Relaxed structures from a DFT study of Si on Sb's site at the intrinsic stacking fault on (111) in GaSb (F-43m)

They can include metastable forms and reference structures, such as a clean host or a free molecule. Learned potentials proposed many of the starting structures, and made any amorphous part.

A guest at one site (Ga96Sb95Si, charge -1), relaxed in r2SCAN:
192
Lattice="13.009 -7.5107 0 0 15.0215 0 0 0 28.3559" pbc="T T T"
Sb 6.508 -3.758 2.646
Sb 10.841 -3.756 2.644
Sb 0 0 2.643
Sb 4.336 -0.001 2.644
Sb 8.673 0 2.641
Sb 2.168 3.755 2.644
Sb 6.501 3.753 2.646
Sb 10.841 3.755 2.644
Sb 0 7.514 2.646
Sb 4.337 7.51 2.641
Sb 8.673 7.51 2.644
Sb 2.168 11.266 2.644
Ga 8.677 -5.009 3.541
Ga 2.168 -1.252 3.536
Ga 6.505 -1.253 3.532
Ga 10.842 -1.251 3.532
Ga 0 2.503 3.535
Ga 4.333 2.501 3.541
Ga 8.673 2.503 3.532
Ga 2.168 6.26 3.532
Ga 6.505 6.258 3.532
Ga 10.842 6.259 3.536
Ga 0.001 10.018 3.541
Ga 4.338 10.014 3.532
Sb 8.683 -5.013 6.197
Sb 2.165 -1.25 6.19
Sb 6.505 -1.254 6.186
Sb 10.842 -1.251 6.186
Sb 0 2.5 6.189
Sb 4.327 2.498 6.197
Sb 8.672 2.504 6.186
Sb 2.167 6.259 6.186
Sb 6.504 6.257 6.186
Sb 10.844 6.26 6.19
Sb 0 10.025 6.197
Sb 4.338 10.015 6.186
Ga 10.852 -6.265 7.101
Ga 4.335 -2.502 7.076
Ga 8.674 -2.505 7.074
Ga 2.159 1.246 7.101
Ga 6.504 1.251 7.074
Ga 10.842 1.253 7.074
Ga 0 5.005 7.075
Ga 4.336 5.006 7.074
Ga 8.675 5.008 7.076
Ga 2.168 8.764 7.074
Ga 6.507 8.762 7.074
Ga 0.001 12.529 7.101
Sb 4.331 -2.501 9.726
Sb 8.678 -2.507 9.725
Sb 6.5 1.248 9.725
Sb 10.84 1.257 9.725
Sb 0 5.001 9.726
Sb 4.331 5.004 9.725
Sb 8.678 5.009 9.726
Sb 2.168 8.768 9.725
Sb 6.509 8.759 9.725
Sb 10.879 -6.281 9.752
Sb 2.13 1.229 9.752
Sb 0 12.562 9.752
Ga 6.503 -3.755 10.605
Ga 10.842 -3.77 10.617
Ga 4.324 0.006 10.617
Ga 8.673 0 10.609
Ga 2.168 3.74 10.617
Ga 6.507 3.757 10.605
Ga 10.854 3.763 10.617
Ga 0 7.508 10.605
Ga 4.337 7.511 10.609
Ga 8.686 7.517 10.617
Ga 2.156 11.274 10.617
Ga 0 0 10.839
Sb 6.506 -3.757 13.274
Sb 10.854 -3.807 13.284
Si 0 0 13.281
Sb 4.285 0.013 13.284
Sb 8.673 -0.001 13.279
Sb 2.154 3.705 13.284
Sb 6.501 3.752 13.274
Sb 10.877 3.792 13.284
Sb 0 7.513 13.274
Sb 4.336 7.51 13.279
Sb 8.722 7.523 13.284
Sb 2.131 11.302 13.284
Ga 13.008 -2.512 14.14
Ga 1.981 1.144 14.09
Ga 8.678 5.01 14.14
Ga 11.025 8.654 14.09
Ga 4.328 12.521 14.14
Ga -0.001 12.731 14.089
Ga 8.692 -2.522 14.152
Ga 6.478 1.24 14.152
Ga 10.844 1.278 14.152
Ga 4.314 4.989 14.152
Ga 2.163 8.788 14.152
Ga 6.528 8.752 14.152
Sb 10.861 -6.27 16.785
Sb 4.337 -2.503 16.817
Sb 8.679 -2.507 16.826
Sb 2.151 1.241 16.785
Sb 6.499 1.25 16.826
Sb 10.843 1.258 16.826
Sb 0.001 5.006 16.817
Sb 4.332 5.003 16.826
Sb 8.675 5.007 16.817
Sb 2.168 8.769 16.826
Sb 6.512 8.76 16.826
Sb 0.001 12.541 16.784
Ga 6.505 -3.754 17.707
Ga 10.849 -3.775 17.697
Ga 0.002 0.001 17.726
Ga 4.318 0.005 17.697
Ga 8.674 0.001 17.707
Ga 2.164 3.736 17.697
Ga 6.508 3.757 17.707
Ga 10.858 3.771 17.697
Ga 0.002 7.509 17.707
Ga 4.338 7.511 17.707
Ga 8.695 7.516 17.697
Ga 2.155 11.282 17.697
Sb 6.505 -3.756 20.365
Sb 10.844 -3.761 20.358
Sb 0 0 20.378
Sb 4.332 0 20.358
Sb 8.673 0 20.365
Sb 2.166 3.75 20.358
Sb 6.505 3.755 20.365
Sb 10.844 3.759 20.358
Sb 0 7.511 20.365
Sb 4.337 7.51 20.365
Sb 8.678 7.511 20.358
Sb 2.166 11.27 20.358
Ga 8.676 -5.008 21.248
Ga 10.842 -1.256 21.246
Ga 6.501 -1.25 21.246
Ga 4.335 2.502 21.248
Ga 8.677 2.506 21.246
Ga 2.169 6.254 21.246
Ga 6.51 6.261 21.246
Ga 0.001 10.017 21.248
Ga 4.334 10.017 21.246
Ga 2.168 -1.251 21.256
Ga 0.001 2.503 21.256
Ga 10.842 6.259 21.256
Sb 8.673 -5.008 23.907
Sb 2.17 -1.253 23.914
Sb 6.504 -1.252 23.907
Sb 10.841 -1.253 23.907
Sb 0 2.505 23.914
Sb 4.336 2.503 23.907
Sb 8.674 2.504 23.907
Sb 2.168 6.258 23.907
Sb 6.506 6.259 23.907
Sb 10.84 6.258 23.914
Sb 0 10.014 23.907
Sb 4.336 10.015 23.907
Ga 10.841 -6.259 24.798
Ga 4.338 -2.504 24.8
Ga 8.673 -2.504 24.795
Ga 2.169 1.252 24.798
Ga 6.505 1.252 24.795
Ga 10.842 1.251 24.795
Ga 0.001 5.008 24.8
Ga 4.338 5.007 24.795
Ga 8.672 5.006 24.8
Ga 2.169 8.762 24.795
Ga 6.505 8.763 24.795
Ga 0.001 12.517 24.798
Sb 10.841 -6.259 27.455
Sb 4.338 -2.505 27.457
Sb 8.673 -2.504 27.453
Sb 2.169 1.252 27.455
Sb 6.504 1.251 27.453
Sb 10.841 1.251 27.453
Sb 0 5.009 27.457
Sb 4.336 5.007 27.453
Sb 8.671 5.006 27.457
Sb 2.168 8.762 27.453
Sb 6.505 8.762 27.453
Sb 0 12.517 27.455
Ga 6.507 -3.757 28.346
Ga 10.841 -3.755 28.344
Ga 0.001 0 28.344
Ga 4.337 0 28.344
Ga 8.673 0 28.342
Ga 2.169 3.755 28.344
Ga 6.503 3.754 28.346
Ga 10.841 3.755 28.344
Ga 0.001 7.513 28.346
Ga 4.337 7.511 28.342
Ga 8.673 7.511 28.344
Ga 2.169 11.266 28.344

A guest at one site (Ga96Sb95Si, charge -1), relaxed in r2SCAN:
192
Lattice="13.009 -7.5107 0 0 15.0215 0 0 0 28.3559" pbc="T T T"
Sb 6.505 -3.755 2.639
Sb 10.84 -3.755 2.636
Sb 0 0 2.638
Sb 4.337 0 2.638
Sb 8.673 -0.001 2.639
Sb 2.168 3.756 2.638
Sb 6.505 3.756 2.636
Sb 10.84 3.755 2.639
Sb 0 7.511 2.639
Sb 4.336 7.511 2.639
Sb 8.672 7.51 2.639
Sb 2.168 11.265 2.636
Ga 8.674 -5.007 3.528
Ga 2.169 -1.252 3.526
Ga 6.505 -1.252 3.528
Ga 10.842 -1.252 3.528
Ga 0 2.504 3.526
Ga 4.338 2.504 3.526
Ga 8.672 2.503 3.529
Ga 2.169 6.259 3.528
Ga 6.504 6.259 3.528
Ga 10.841 6.259 3.528
Ga 0.001 10.016 3.529
Ga 4.337 10.016 3.528
Sb 8.675 -5.008 6.185
Sb 2.168 -1.252 6.182
Sb 6.504 -1.252 6.184
Sb 10.843 -1.253 6.185
Sb 0 2.503 6.182
Sb 4.336 2.503 6.182
Sb 8.671 2.502 6.185
Sb 2.168 6.259 6.184
Sb 6.503 6.258 6.185
Sb 10.841 6.259 6.184
Sb 0 10.016 6.185
Sb 4.336 10.017 6.185
Ga 10.844 -6.26 7.077
Ga 4.336 -2.501 7.077
Ga 8.673 -2.504 7.073
Ga 2.168 1.252 7.071
Ga 6.502 1.251 7.077
Ga 10.841 1.252 7.072
Ga 0.003 5.005 7.077
Ga 4.335 5.005 7.077
Ga 8.673 5.007 7.073
Ga 2.169 8.763 7.073
Ga 6.505 8.763 7.072
Ga 0.001 12.521 7.077
Sb 10.848 -6.261 9.731
Sb 4.334 -2.497 9.731
Sb 8.672 -2.504 9.725
Sb 6.497 1.25 9.731
Sb 2.168 1.252 9.722
Sb 10.841 1.251 9.725
Sb 0.005 5.002 9.731
Sb 4.331 5.002 9.731
Sb 8.672 5.007 9.725
Sb 2.168 8.762 9.725
Sb 6.504 8.762 9.725
Sb 0.001 12.525 9.731
Ga 6.502 -3.754 10.617
Ga 10.841 -3.756 10.619
Ga 0.01 0.006 10.641
Ga 4.327 0.005 10.642
Ga 8.67 0.001 10.616
Ga 2.168 3.744 10.642
Ga 6.505 3.755 10.62
Ga 10.843 3.757 10.617
Ga 0 7.508 10.617
Ga 4.337 7.508 10.616
Ga 8.675 7.512 10.617
Ga 2.168 11.266 10.619
Sb 6.499 -3.753 13.283
Sb 10.845 -3.759 13.285
Sb 0.036 0.02 13.308
Sb 4.298 0.021 13.308
Sb 8.667 0.001 13.283
Sb 2.168 3.712 13.308
Sb 6.499 3.752 13.285
Sb 10.844 3.758 13.284
Sb -0.001 7.505 13.283
Sb 4.335 7.505 13.283
Sb 8.677 7.512 13.284
Sb 2.168 11.271 13.285
Ga 10.852 -6.266 14.18
Ga 4.334 -2.49 14.18
Ga 8.674 -2.506 14.169
Ga 6.49 1.244 14.18
Ga 10.839 1.251 14.17
Ga 0.011 4.998 14.179
Ga 4.323 4.999 14.179
Ga 8.669 5.005 14.169
Ga 2.166 8.765 14.169
Ga 6.503 8.761 14.17
Ga -0.001 12.531 14.18
Ga 2.166 1.25 14.393
Sb 10.892 -6.271 16.846
Sb 4.323 -2.453 16.846
Sb 8.671 -2.502 16.838
Sb 6.455 1.24 16.846
Si 2.169 1.252 16.835
Sb 10.841 1.252 16.839
Sb 0.037 4.97 16.846
Sb 4.301 4.97 16.846
Sb 8.676 5.009 16.838
Sb 2.169 8.76 16.837
Sb 6.505 8.763 16.838
Sb 0.015 12.568 16.846
Ga 0.188 0.109 17.645
Ga 4.152 0.109 17.644
Ga 2.17 3.541 17.644
Ga 10.85 -3.759 17.701
Ga 6.484 -3.738 17.709
Ga 8.649 0.011 17.709
Ga 6.499 3.753 17.702
Ga 10.864 3.772 17.709
Ga 0.005 7.485 17.709
Ga 4.335 7.484 17.709
Ga 8.699 7.522 17.709
Ga 2.17 11.275 17.701
Sb 0.014 0.008 20.32
Sb 4.322 0.008 20.32
Sb 2.168 3.739 20.32
Sb 6.503 -3.753 20.366
Sb 10.849 -3.76 20.363
Sb 8.669 0.001 20.366
Sb 6.496 3.75 20.363
Sb 10.843 3.758 20.366
Sb 0.001 7.508 20.366
Sb 4.335 7.508 20.366
Sb 8.676 7.511 20.366
Sb 2.168 11.276 20.363
Ga 8.676 -5.003 21.243
Ga 10.84 -1.256 21.243
Ga 2.169 -1.233 21.243
Ga 6.484 -1.239 21.228
Ga 0.016 2.495 21.243
Ga 4.321 2.495 21.243
Ga 8.67 2.508 21.243
Ga 2.169 6.234 21.228
Ga 6.507 6.255 21.243
Ga 10.863 6.271 21.228
Ga 0.005 10.015 21.243
Ga 4.332 10.016 21.243
Sb 8.673 -5.006 23.904
Sb 2.168 -1.251 23.903
Sb 10.841 -1.252 23.904
Sb 6.499 -1.248 23.893
Sb 0.001 2.503 23.903
Sb 4.335 2.503 23.903
Sb 8.673 2.504 23.904
Sb 2.168 6.252 23.893
Sb 6.505 6.259 23.904
Sb 10.847 6.262 23.893
Sb 0.001 10.014 23.904
Sb 4.336 10.014 23.904
Ga 10.843 -6.258 24.789
Ga 4.335 -2.502 24.789
Ga 8.668 -2.5 24.784
Ga 2.169 1.252 24.792
Ga 6.503 1.252 24.789
Ga 10.841 1.252 24.79
Ga 0.001 5.005 24.789
Ga 4.336 5.006 24.789
Ga 8.679 5.011 24.784
Ga 2.169 8.757 24.784
Ga 6.505 8.763 24.79
Ga 0.002 12.52 24.789
Sb 10.841 -6.259 27.448
Sb 4.337 -2.504 27.448
Sb 8.671 -2.502 27.445
Sb 6.505 1.251 27.448
Sb 10.841 1.252 27.449
Sb 0 5.008 27.448
Sb 4.336 5.008 27.448
Sb 8.675 5.008 27.445
Sb 2.168 8.76 27.445
Sb 6.505 8.763 27.449
Sb 0 12.518 27.448
Sb 2.168 1.252 27.451
Ga 6.505 -3.755 28.337
Ga 10.84 -3.754 28.333
Ga 0 0 28.337
Ga 4.337 0 28.337
Ga 8.673 0 28.337
Ga 2.169 3.756 28.337
Ga 6.506 3.756 28.334
Ga 10.841 3.756 28.337
Ga 0.001 7.511 28.337
Ga 4.337 7.511 28.337
Ga 8.673 7.511 28.337
Ga 2.169 11.265 28.334

A guest at one site (Ga96Sb95Si, charge -1), relaxed in r2SCAN:
192
Lattice="13.009 -7.5107 0 0 15.0215 0 0 0 28.3559" pbc="T T T"
Ga 10.845 -3.757 0.002
Ga 6.501 3.753 0.002
Ga 2.168 11.271 0.002
Sb 6.505 -3.755 2.646
Sb 8.672 -0.001 2.647
Sb 10.84 3.756 2.647
Sb 0.001 7.511 2.647
Sb 4.335 7.511 2.647
Sb 8.673 7.51 2.646
Sb 10.85 -3.761 2.658
Sb 0.002 0.002 2.65
Sb 4.333 0.002 2.65
Sb 6.495 3.75 2.658
Sb 2.168 3.752 2.65
Sb 2.168 11.277 2.658
Ga 8.674 -5.007 3.535
Ga 6.502 -1.25 3.537
Ga 10.841 -1.252 3.535
Ga 8.672 2.504 3.535
Ga 2.168 6.256 3.537
Ga 6.504 6.258 3.535
Ga 10.843 6.26 3.537
Ga 0.001 10.015 3.535
Ga 4.336 10.015 3.535
Ga 2.168 -1.241 3.563
Ga 0.01 2.498 3.563
Ga 4.327 2.498 3.563
Sb 8.676 -5.008 6.187
Sb 10.843 -1.254 6.188
Sb 2.168 -1.207 6.216
Sb 6.495 -1.246 6.189
Sb 0.039 2.481 6.216
Sb 4.297 2.481 6.216
Sb 8.67 2.503 6.188
Sb 2.169 6.248 6.189
Sb 6.503 6.256 6.187
Sb 10.851 6.265 6.189
Sb 0.001 10.017 6.187
Sb 4.335 10.017 6.188
Ga 10.853 -6.247 7.075
Ga 8.666 -2.499 7.062
Ga 13.006 -2.52 7.075
Ga 6.493 1.264 7.075
Ga 10.841 1.252 7.067
Ga 4.342 4.991 7.075
Ga 8.681 5.012 7.062
Ga 2.168 8.754 7.062
Ga 6.505 8.763 7.067
Ga 0.017 12.523 7.075
Ga 4.321 12.522 7.075
Ga 2.168 1.252 7.296
Sb 10.891 -6.274 9.725
Sb 4.324 -2.453 9.725
Sb 8.671 -2.503 9.715
Sb 6.455 1.237 9.725
Si 2.168 1.251 9.721
Sb 10.841 1.251 9.72
Sb 0.037 4.971 9.725
Sb 4.299 4.971 9.725
Sb 8.674 5.008 9.715
Sb 2.168 8.761 9.715
Sb 6.504 8.763 9.72
Sb 0.012 12.568 9.725
Ga 0.185 0.106 10.524
Ga 4.153 0.107 10.525
Ga 2.169 3.543 10.524
Ga 10.85 -3.76 10.577
Ga 6.485 -3.738 10.59
Ga 8.649 0.009 10.59
Ga 6.497 3.751 10.577
Ga 10.861 3.772 10.59
Ga 0.005 7.485 10.59
Ga 4.333 7.485 10.59
Ga 8.698 7.52 10.59
Ga 2.169 11.276 10.577
Sb 0.019 0.011 13.222
Sb 4.317 0.011 13.222
Sb 2.169 3.733 13.222
Sb 6.499 -3.752 13.265
Sb 10.842 -3.756 13.256
Sb 8.667 0.002 13.265
Sb 6.504 3.755 13.256
Sb 10.846 3.759 13.265
Sb 0.001 7.504 13.265
Sb 4.335 7.504 13.265
Sb 8.679 7.513 13.265
Sb 2.168 11.267 13.256
Ga 10.861 -6.265 14.14
Ga 4.33 -2.483 14.139
Ga 6.483 1.246 14.139
Ga 0.015 4.991 14.14
Ga 4.321 4.992 14.14
Ga 0.005 12.538 14.14
Ga 8.674 -2.505 14.15
Ga 2.167 1.251 14.169
Ga 10.84 1.251 14.15
Ga 8.67 5.006 14.15
Ga 2.167 8.764 14.15
Ga 6.504 8.762 14.15
Sb 10.847 -6.26 16.817
Sb 4.336 -2.497 16.817
Sb 8.675 -2.504 16.824
Sb 2.169 1.253 16.837
Sb 6.5 1.251 16.817
Sb 10.842 1.252 16.825
Sb 0.005 5.004 16.817
Sb 4.333 5.004 16.817
Sb 8.672 5.007 16.824
Sb 2.169 8.765 16.824
Sb 6.506 8.763 16.824
Sb 0.002 12.524 16.817
Ga 6.503 -3.752 17.71
Ga 10.846 -3.756 17.709
Ga 0.002 0.002 17.72
Ga 4.337 0.001 17.72
Ga 8.671 0.002 17.71
Ga 2.17 3.755 17.72
Ga 6.502 3.754 17.709
Ga 10.845 3.759 17.711
Ga 0.003 7.508 17.71
Ga 4.337 7.508 17.71
Ga 8.678 7.513 17.71
Ga 2.17 11.271 17.709
Sb 6.504 -3.754 20.368
Sb 10.842 -3.756 20.367
Sb 4.338 -0.001 20.375
Sb 8.672 0 20.368
Sb 2.168 3.757 20.375
Sb 6.503 3.755 20.367
Sb 10.841 3.756 20.368
Sb 0 7.51 20.368
Sb 4.336 7.51 20.368
Sb 8.674 7.511 20.368
Sb 13.007 7.51 20.375
Sb 2.168 11.268 20.367
Ga 8.673 -5.006 21.255
Ga 2.169 -1.252 21.259
Ga 6.506 -1.252 21.261
Ga 10.841 -1.252 21.255
Ga 0 2.504 21.259
Ga 4.337 2.504 21.259
Ga 8.673 2.504 21.255
Ga 2.169 6.261 21.261
Ga 6.505 6.259 21.255
Ga 10.84 6.259 21.261
Ga 0.001 10.015 21.255
Ga 4.336 10.015 21.255
Sb 8.673 -5.007 23.913
Sb 2.168 -1.252 23.916
Sb 6.506 -1.253 23.918
Sb 10.841 -1.252 23.913
Sb -0.001 2.504 23.916
Sb 4.336 2.504 23.916
Sb 8.672 2.504 23.914
Sb 2.168 6.261 23.918
Sb 6.504 6.258 23.913
Sb 10.839 6.258 23.919
Sb 0 10.015 23.914
Sb 4.336 10.015 23.913
Ga 10.841 -6.259 24.806
Ga 4.337 -2.504 24.805
Ga 8.675 -2.505 24.807
Ga 2.168 1.252 24.805
Ga 6.505 1.252 24.805
Ga 10.841 1.252 24.802
Ga 0 5.008 24.805
Ga 4.337 5.008 24.806
Ga 8.67 5.006 24.807
Ga 2.168 8.766 24.807
Ga 6.505 8.763 24.802
Ga 0 12.518 24.806
Sb 10.841 -6.259 27.461
Sb 4.336 -2.503 27.461
Sb 8.676 -2.506 27.463
Sb 2.168 1.252 27.46
Sb 6.503 1.251 27.461
Sb 10.84 1.252 27.458
Sb 0 5.007 27.461
Sb 4.335 5.007 27.461
Sb 8.669 5.005 27.463
Sb 2.168 8.767 27.463
Sb 6.504 8.762 27.458
Sb 0 12.518 27.461
Ga 6.505 -3.755 28.349
Ga 8.673 0 28.349
Ga 10.84 3.755 28.349
Ga 0 7.511 28.349
Ga 4.336 7.511 28.349
Ga 8.672 7.51 28.349
Ga 0.001 0.001 28.353
Ga 4.335 0.001 28.352
Ga 2.168 3.754 28.352

A guest at one site (Ga96Sb95Si, charge -1), relaxed in r2SCAN:
192
Lattice="13.009 -7.5107 0 0 15.0215 0 0 0 28.3559" pbc="T T T"
Ga 0 0 0.212
Sb 6.503 -3.754 2.64
Sb 10.877 -3.791 2.648
Si -0.001 0 2.638
Sb 4.287 -0.013 2.648
Sb 8.672 0.001 2.642
Sb 2.132 3.719 2.648
Sb 6.506 3.757 2.64
Sb 10.854 3.805 2.648
Sb 0 7.509 2.64
Sb 4.336 7.511 2.642
Sb 8.722 7.498 2.648
Sb 2.155 11.316 2.648
Ga 1.983 -1.144 3.44
Ga 0 2.291 3.441
Ga 11.025 6.365 3.441
Ga 8.681 -5.011 3.5
Ga 10.844 -1.277 3.508
Ga 6.48 -1.241 3.508
Ga 4.329 2.5 3.5
Ga 8.694 2.52 3.508
Ga 2.165 6.233 3.508
Ga 6.529 6.27 3.508
Ga 0.001 10.024 3.5
Ga 4.316 10.031 3.508
Sb 2.154 -1.243 6.12
Sb 0 2.487 6.12
Sb 10.854 6.268 6.12
Sb 8.68 -5.011 6.164
Sb 6.501 -1.251 6.168
Sb 10.842 -1.254 6.168
Sb 4.328 2.5 6.164
Sb 8.675 2.507 6.168
Sb 2.166 6.256 6.168
Sb 6.508 6.26 6.168
Sb 0 10.024 6.164
Sb 4.334 10.017 6.168
Ga 10.856 -6.267 7.043
Ga 4.315 -2.491 7.03
Ga 8.671 -2.507 7.045
Ga 2.153 1.243 7.043
Ga 6.502 1.256 7.045
Ga 10.846 1.253 7.045
Ga 0 4.983 7.03
Ga 4.338 5.004 7.045
Ga 8.695 5.02 7.03
Ga 2.164 8.764 7.045
Ga 6.508 8.767 7.046
Ga 0 12.537 7.043
Sb 10.842 -6.259 9.702
Sb 4.33 -2.499 9.694
Sb 8.672 -2.504 9.705
Sb 2.167 1.252 9.702
Sb 6.504 1.253 9.705
Sb 10.841 1.252 9.705
Sb 0 5.001 9.694
Sb 4.336 5.007 9.705
Sb 8.678 5.011 9.694
Sb 2.167 8.763 9.704
Sb 6.505 8.764 9.705
Sb 0 12.52 9.703
Ga 6.499 -3.751 10.589
Ga 10.842 -3.757 10.593
Ga 0 0.001 10.596
Ga 4.334 0.001 10.593
Ga 8.673 0.001 10.593
Ga 2.168 3.754 10.593
Ga 6.51 3.759 10.589
Ga 10.843 3.758 10.593
Ga 0 7.505 10.589
Ga 4.337 7.512 10.593
Ga 8.675 7.512 10.593
Ga 2.167 11.269 10.593
Sb 6.502 -3.754 13.265
Sb 10.841 -3.754 13.268
Sb 0 0.001 13.27
Sb 4.336 0 13.268
Sb 8.672 0.001 13.268
Sb 2.167 3.756 13.268
Sb 6.506 3.757 13.265
Sb 10.84 3.756 13.268
Sb 0 7.509 13.265
Sb 4.336 7.512 13.268
Sb 8.672 7.511 13.268
Sb 2.168 11.267 13.268
Ga 10.839 -6.258 14.164
Ga 4.335 -2.503 14.166
Ga 8.671 -2.504 14.163
Ga 2.167 1.252 14.164
Ga 6.503 1.253 14.163
Ga 10.841 1.252 14.163
Ga -0.001 5.007 14.166
Ga 4.336 5.007 14.163
Ga 8.672 5.008 14.166
Ga 2.166 8.762 14.163
Ga 6.503 8.764 14.163
Ga -0.001 12.518 14.164
Sb 10.841 -6.257 16.835
Sb 4.338 -2.502 16.837
Sb 8.673 -2.502 16.834
Sb 2.169 1.254 16.835
Sb 6.505 1.254 16.834
Sb 10.842 1.253 16.834
Sb 0.001 5.01 16.837
Sb 4.337 5.008 16.834
Sb 8.673 5.008 16.837
Sb 2.169 8.764 16.834
Sb 6.506 8.765 16.834
Sb 0.001 12.519 16.835
Ga 6.507 -3.754 17.73
Ga 10.842 -3.754 17.729
Ga 0.001 0.002 17.728
Ga 4.338 0.002 17.729
Ga 8.674 0.002 17.727
Ga 2.17 3.757 17.729
Ga 6.505 3.757 17.731
Ga 10.843 3.757 17.729
Ga 0.001 7.514 17.73
Ga 4.338 7.513 17.727
Ga 8.674 7.513 17.729
Ga 2.169 11.268 17.729
Sb 6.507 -3.756 20.385
Sb 10.841 -3.755 20.383
Sb 0 0.001 20.381
Sb 4.336 0.001 20.383
Sb 8.673 0.001 20.38
Sb 2.168 3.756 20.383
Sb 6.502 3.755 20.385
Sb 10.841 3.757 20.383
Sb 0 7.515 20.385
Sb 4.336 7.512 20.38
Sb 8.673 7.511 20.383
Sb 2.168 11.268 20.383
Ga 8.677 -5.008 21.278
Ga 2.168 -1.25 21.273
Ga 6.505 -1.251 21.27
Ga 10.841 -1.251 21.27
Ga 0 2.504 21.274
Ga 4.333 2.503 21.278
Ga 8.673 2.505 21.27
Ga 2.168 6.26 21.27
Ga 6.505 6.26 21.27
Ga 10.842 6.26 21.274
Ga 0 10.02 21.278
Ga 4.337 10.016 21.27
Sb 8.681 -5.011 23.934
Sb 6.504 -1.252 23.924
Sb 10.842 -1.251 23.924
Sb 2.165 -1.249 23.927
Sb 0 2.501 23.928
Sb 4.327 2.499 23.934
Sb 8.672 2.505 23.924
Sb 2.167 6.26 23.924
Sb 6.505 6.259 23.924
Sb 10.844 6.261 23.928
Sb 0 10.025 23.934
Sb 4.337 10.016 23.924
Ga 10.85 -6.263 24.839
Ga 4.334 -2.501 24.815
Ga 8.673 -2.504 24.813
Ga 2.159 1.247 24.839
Ga 6.504 1.253 24.812
Ga 10.842 1.253 24.812
Ga 0 5.005 24.815
Ga 4.336 5.007 24.813
Ga 8.675 5.01 24.815
Ga 2.168 8.764 24.812
Ga 6.506 8.764 24.812
Ga 0 12.529 24.839
Sb 10.878 -6.281 27.492
Sb 4.326 -2.497 27.467
Sb 8.674 -2.506 27.465
Sb 2.13 1.23 27.492
Sb 6.501 1.252 27.464
Sb 10.842 1.255 27.464
Sb -0.001 4.997 27.467
Sb 4.334 5.005 27.465
Sb 8.682 5.013 27.467
Sb 2.167 8.766 27.464
Sb 6.507 8.763 27.464
Sb 0 12.562 27.492
Ga 6.497 -3.75 28.341
Ga 8.673 0.001 28.344
Ga 6.512 3.76 28.341
Ga 0 7.503 28.341
Ga 4.337 7.511 28.344
Ga 10.836 -3.772 28.353
Ga 4.324 0.013 28.353
Ga 2.173 3.74 28.352
Ga 10.857 3.76 28.352
Ga 8.685 7.524 28.353
Ga 2.152 11.271 28.353
